Relaxed crystal structures

Hf7ZrO16 (P1), relaxed in PBE0:
{"group": "P1", "cell": {"a": 7.139, "b": 7.146, "c": 7.273, "alpha": 119.27, "beta": 119.19, "gamma": 90.31}, "sites": [["Hf", "1a", 0, 0, 0], ["Hf", "1a", 0.0166, 0.0165, 0.5], ["Hf", "1a", 0.0326, 0.5324, 0.5653], ["Hf", "1a", 0.0493, 0.5491, 0.0652], ["Hf", "1a", 0.4999, 0.4995, 0.0003], ["Hf", "1a", 0.5325, 0.0315, 0.5647], ["Hf", "1a", 0.5494, 0.0488, 0.0648], ["Zr", "1a", 0.5171, 0.5161, 0.5012], ["O", "1a", 0.0027, 0.8606, 0.666], ["O", "1a", 0.1224, 0.3711, 0.7643], ["O", "1a", 0.1779, 0.9271, 0.3011], ["O", "1a", 0.187, 0.546, 0.3974], ["O", "1a", 0.3219, 0.1787, 0.1657], ["O", "1a", 0.3697, 0.726, 0.897], ["O", "1a", 0.3902, 0.139, 0.8007], ["O", "1a", 0.4095, 0.6593, 0.2638], ["O", "1a", 0.5031, 0.3597, 0.6663], ["O", "1a", 0.6228, 0.872, 0.7649], ["O", "1a", 0.6778, 0.4267, 0.3001], ["O", "1a", 0.6878, 0.046, 0.398], ["O", "1a", 0.8216, 0.6801, 0.1658], ["O", "1a", 0.8693, 0.2267, 0.8979], ["O", "1a", 0.8921, 0.6401, 0.8018], ["O", "1a", 0.9099, 0.159, 0.2646]]}

HfB2O5 (P21/c), relaxed in PBE0:
{"group": "P2_1/c", "cell": {"a": 4.386, "b": 6.895, "c": 8.96, "beta": 90.65}, "sites": [["Hf", "4e", 0.9992, 0.1124, 0.3292], ["B", "4e", 0.4719, 0.2704, 0.0763], ["B", "4e", 0.5346, 0.4126, 0.3331], ["O", "4e", 0.2302, 0.402, 0.0323], ["O", "4e", 0.6509, 0.2778, 0.4447], ["O", "4e", 0.693, 0.3451, 0.1916], ["O", "4e", 0.3308, 0.104, 0.1503], ["O", "4e", 0.2126, 0.4092, 0.32]]}

BaHf(BO3)2 (R-3c), relaxed in PBE0:
{"group": "R-3c", "cell": {"a": 5.136, "c": 34.421}, "sites": [["Ba", "6a", 0, 0, 0.25], ["Hf", "6b", 0, 0, 0], ["B", "12c", 0, 0, 0.1317], ["O", "36f", 0.0342, 0.4545, 0.2975]]}

SrHf(BO3)2 (R3), relaxed in PBE0:
{"group": "R3", "cell": {"a": 5.012, "c": 50.665}, "sites": [["Hf", "3a", 0, 0, 0], ["Hf", "3a", 0, 0, 0.7777], ["Hf", "3a", 0, 0, 0.8886], ["Sr", "3a", 0, 0, 0.3888], ["Sr", "3a", 0, 0, 0.1665], ["Sr", "3a", 0, 0, 0.611], ["B", "3a", 0, 0, 0.6906], ["B", "3a", 0, 0, 0.3097], ["B", "3a", 0, 0, 0.468], ["B", "3a", 0, 0, 0.0871], ["B", "3a", 0, 0, 0.2456], ["B", "3a", 0, 0, 0.5316], ["O", "9b", 0.3699, 0.2784, 0.0244], ["O", "9b", 0.6293, 0.7196, 0.9757], ["O", "9b", 0.3705, 0.0906, 0.802], ["O", "9b", 0.6301, 0.9086, 0.7533], ["O", "9b", 0.0902, 0.3706, 0.9129], ["O", "9b", 0.9094, 0.6295, 0.8643]]}

CaHf(BO3)2 (R3), relaxed in PBE0:
{"group": "R3", "cell": {"a": 4.905, "c": 49.28}, "sites": [["Hf", "3a", 0, 0, 0], ["Hf", "3a", 0, 0, 0.7779], ["Hf", "3a", 0, 0, 0.8883], ["Ca", "3a", 0, 0, 0.389], ["Ca", "3a", 0, 0, 0.1664], ["Ca", "3a", 0, 0, 0.6108], ["B", "3a", 0, 0, 0.6916], ["B", "3a", 0, 0, 0.3088], ["B", "3a", 0, 0, 0.4691], ["B", "3a", 0, 0, 0.0863], ["B", "3a", 0, 0, 0.2462], ["B", "3a", 0, 0, 0.5304], ["O", "9b", 0.3717, 0.2999, 0.0252], ["O", "9b", 0.6273, 0.6981, 0.975], ["O", "9b", 0.3725, 0.0711, 0.8029], ["O", "9b", 0.6283, 0.9282, 0.7527], ["O", "9b", 0.0708, 0.3726, 0.9134], ["O", "9b", 0.9288, 0.6276, 0.8633]]}

Sr2CaHf3(BO3)6 (R3), relaxed in PBE0:
{"group": "R3", "cell": {"a": 4.976, "c": 50.162}, "sites": [["Hf", "3a", 0, 0, 0], ["Hf", "3a", 0, 0, 0.7798], ["Hf", "3a", 0, 0, 0.8865], ["Sr", "3a", 0, 0, 0.3899], ["Ca", "3a", 0, 0, 0.1665], ["Sr", "3a", 0, 0, 0.6099], ["B", "3a", 0, 0, 0.691], ["B", "3a", 0, 0, 0.3093], ["B", "3a", 0, 0, 0.4701], ["B", "3a", 0, 0, 0.0887], ["B", "3a", 0, 0, 0.244], ["B", "3a", 0, 0, 0.5295], ["O", "9b", 0.3693, 0.2817, 0.0248], ["O", "9b", 0.6299, 0.7163, 0.9753], ["O", "9b", 0.375, 0.0757, 0.8039], ["O", "9b", 0.6318, 0.9105, 0.7548], ["O", "9b", 0.0884, 0.3689, 0.9114], ["O", "9b", 0.9242, 0.6251, 0.8624]]}

LiLuHf3Si4O16 (P1), relaxed in PBE0:
{"group": "P1", "cell": {"a": 6.706, "b": 6.718, "c": 5.966, "alpha": 89.97, "beta": 89.91, "gamma": 90.28}, "sites": [["Lu", "1a", -0.0033, 0.7465, 0.1337], ["Hf", "1a", -0.0135, 0.2636, 0.8806], ["Hf", "1a", 0.5039, 0.2537, 0.6183], ["Hf", "1a", 0.4996, 0.75, 0.3726], ["Li", "1a", 0.2638, -0.0205, -0.1296], ["Si", "1a", 0.0027, 0.247, 0.3772], ["Si", "1a", -0.0023, 0.751, 0.6259], ["Si", "1a", 0.5117, 0.7381, 0.8738], ["Si", "1a", 0.4981, 0.2503, 0.1261], ["O", "1a", 0.0017, 0.0726, 0.1914], ["O", "1a", -0.0003, 0.4265, 0.1965], ["O", "1a", 0.1849, 0.2475, 0.5592], ["O", "1a", 0.816, 0.2502, 0.5555], ["O", "1a", 0.0045, 0.9416, 0.7964], ["O", "1a", -0.0035, 0.5635, 0.7977], ["O", "1a", 0.1898, 0.7502, 0.4581], ["O", "1a", 0.8067, 0.7534, 0.4604], ["O", "1a", 0.5045, 0.5608, 0.6917], ["O", "1a", 0.4975, 0.9302, 0.7017], ["O", "1a", 0.3241, 0.7569, 0.0464], ["O", "1a", 0.6799, 0.7406, 0.0618], ["O", "1a", 0.4951, 0.4327, 0.3039], ["O", "1a", 0.5012, 0.0686, 0.307], ["O", "1a", 0.3159, 0.241, 0.9443], ["O", "1a", 0.6773, 0.253, 0.9425]]}

Sr5Ca2Hf7(BO3)14 (R3), relaxed in PBE0:
{"group": "R3", "cell": {"a": 4.986, "c": 116.678}, "sites": [["Hf", "3a", 0, 0, 0], ["Hf", "3a", 0, 0, 0.7152], ["Hf", "3a", 0, 0, 0.4303], ["Hf", "3a", 0, 0, 0.1425], ["Hf", "3a", 0, 0, 0.8577], ["Hf", "3a", 0, 0, 0.5726], ["Hf", "3a", 0, 0, 0.2848], ["Sr", "3a", 0, 0, 0.3576], ["Sr", "3a", 0, 0, 0.0728], ["Ca", "3a", 0, 0, 0.7864], ["Sr", "3a", 0, 0, 0.5001], ["Sr", "3a", 0, 0, 0.2152], ["Ca", "3a", 0, 0, 0.9287], ["Sr", "3a", 0, 0, 0.6424], ["B", "3a", 0, 0, 0.6771], ["B", "3a", 0, 0, 0.3229], ["B", "3a", 0, 0, 0.3923], ["B", "3a", 0, 0, 0.0381], ["B", "3a", 0, 0, 0.1073], ["B", "3a", 0, 0, 0.7532], ["B", "3a", 0, 0, 0.8196], ["B", "3a", 0, 0, 0.4655], ["B", "3a", 0, 0, 0.5348], ["B", "3a", 0, 0, 0.1806], ["B", "3a", 0, 0, 0.2496], ["B", "3a", 0, 0, 0.8955], ["B", "3a", 0, 0, 0.962], ["B", "3a", 0, 0, 0.6078], ["O", "9b", 0.3695, 0.2808, 0.0106], ["O", "9b", 0.6304, 0.7189, 0.9894], ["O", "9b", 0.3696, 0.0885, 0.7258], ["O", "9b", 0.6305, 0.9113, 0.7045], ["O", "9b", 0.3743, 0.2968, 0.4407], ["O", "9b", 0.6315, 0.7219, 0.4196], ["O", "9b", 0.3685, 0.2781, 0.1532], ["O", "9b", 0.6257, 0.7032, 0.1321], ["O", "9b", 0.3694, 0.089, 0.8683], ["O", "9b", 0.6304, 0.9115, 0.847], ["O", "9b", 0.3743, 0.0775, 0.5831], ["O", "9b", 0.6317, 0.9092, 0.5619], ["O", "9b", 0.3685, 0.0904, 0.2955], ["O", "9b", 0.6257, 0.9225, 0.2744]]}

Sr5Ca2Hf7(BO3)14 (R-3), relaxed in PBE0:
{"group": "R-3", "cell": {"a": 4.992, "c": 116.177}, "sites": [["Hf", "3a", 0, 0, 0], ["Hf", "6c", 0, 0, 0.7151], ["Hf", "6c", 0, 0, 0.4274], ["Hf", "6c", 0, 0, 0.1425], ["Sr", "6c", 0, 0, 0.3575], ["Ca", "6c", 0, 0, 0.0712], ["Sr", "6c", 0, 0, 0.7849], ["Sr", "3b", 0, 0, 0.5], ["B", "6c", 0, 0, 0.6771], ["B", "6c", 0, 0, 0.3921], ["B", "6c", 0, 0, 0.0379], ["B", "6c", 0, 0, 0.1046], ["B", "6c", 0, 0, 0.7503], ["B", "6c", 0, 0, 0.8196], ["B", "6c", 0, 0, 0.4653], ["O", "18f", 0.3695, 0.2798, 0.0107], ["O", "18f", 0.3745, 0.2965, 0.7255], ["O", "18f", 0.6316, 0.7231, 0.7043], ["O", "18f", 0.3684, 0.2769, 0.4381], ["O", "18f", 0.6255, 0.7035, 0.4169], ["O", "18f", 0.3694, 0.2796, 0.1531], ["O", "18f", 0.6305, 0.7201, 0.1318]]}

Sr5Ca2Hf7(BO3)14 (P-1), relaxed in PBE0:
{"group": "P-1", "cell": {"a": 13.212, "b": 13.214, "c": 6.233, "alpha": 98.73, "beta": 63.01, "gamma": 120.01}, "sites": [["Hf", "1a", 0, 0, 0], ["Hf", "2i", 0.1443, 0.4282, -0.0024], ["Hf", "2i", 0.2909, 0.8608, -0.0053], ["Hf", "2i", 0.429, 0.2829, -0.0021], ["Sr", "1h", 0.5, 0.5, 0.5], ["Ca", "2i", 0.6445, 0.9296, 0.4998], ["Sr", "2i", 0.7885, 0.3598, 0.4989], ["Sr", "2i", 0.9297, 0.7854, 0.5006], ["B", "2i", 0.1879, 0.0371, 0.2186], ["B", "2i", 0.3302, 0.4652, 0.2168], ["B", "2i", 0.4711, 0.8958, 0.2245], ["B", "2i", 0.6117, 0.3201, 0.2214], ["B", "2i", 0.7565, 0.7539, 0.2215], ["B", "2i", 0.8971, 0.1779, 0.2207], ["B", "2i", 0.0461, 0.6104, 0.2156], ["O", "2i", 0.096, 0.0581, 0.2191], ["O", "2i", 0.2347, 0.482, 0.2231], ["O", "2i", 0.3826, 0.9224, 0.2255], ["O", "2i", 0.5212, 0.3421, 0.2203], ["O", "2i", 0.6636, 0.7762, 0.2303], ["O", "2i", 0.8043, 0.1978, 0.2237], ["O", "2i", 0.9498, 0.6264, 0.2228], ["O", "2i", 0.8753, 0.0651, 0.2309], ["O", "2i", 0.0274, 0.4989, 0.2216], ["O", "2i", 0.1666, 0.9246, 0.2173], ["O", "2i", 0.3112, 0.3534, 0.2196], ["O", "2i", 0.4462, 0.7818, 0.2196], ["O", "2i", 0.5867, 0.2062, 0.2328], ["O", "2i", 0.7354, 0.641, 0.2214], ["O", "2i", 0.8699, 0.844, 0.2212], ["O", "2i", 0.0095, 0.2711, 0.2194], ["O", "2i", 0.1571, 0.7042, 0.217], ["O", "2i", 0.2984, 0.1276, 0.23], ["O", "2i", 0.4401, 0.5592, 0.2218], ["O", "2i", 0.584, 0.9828, 0.233], ["O", "2i", 0.7244, 0.4125, 0.2208]]}
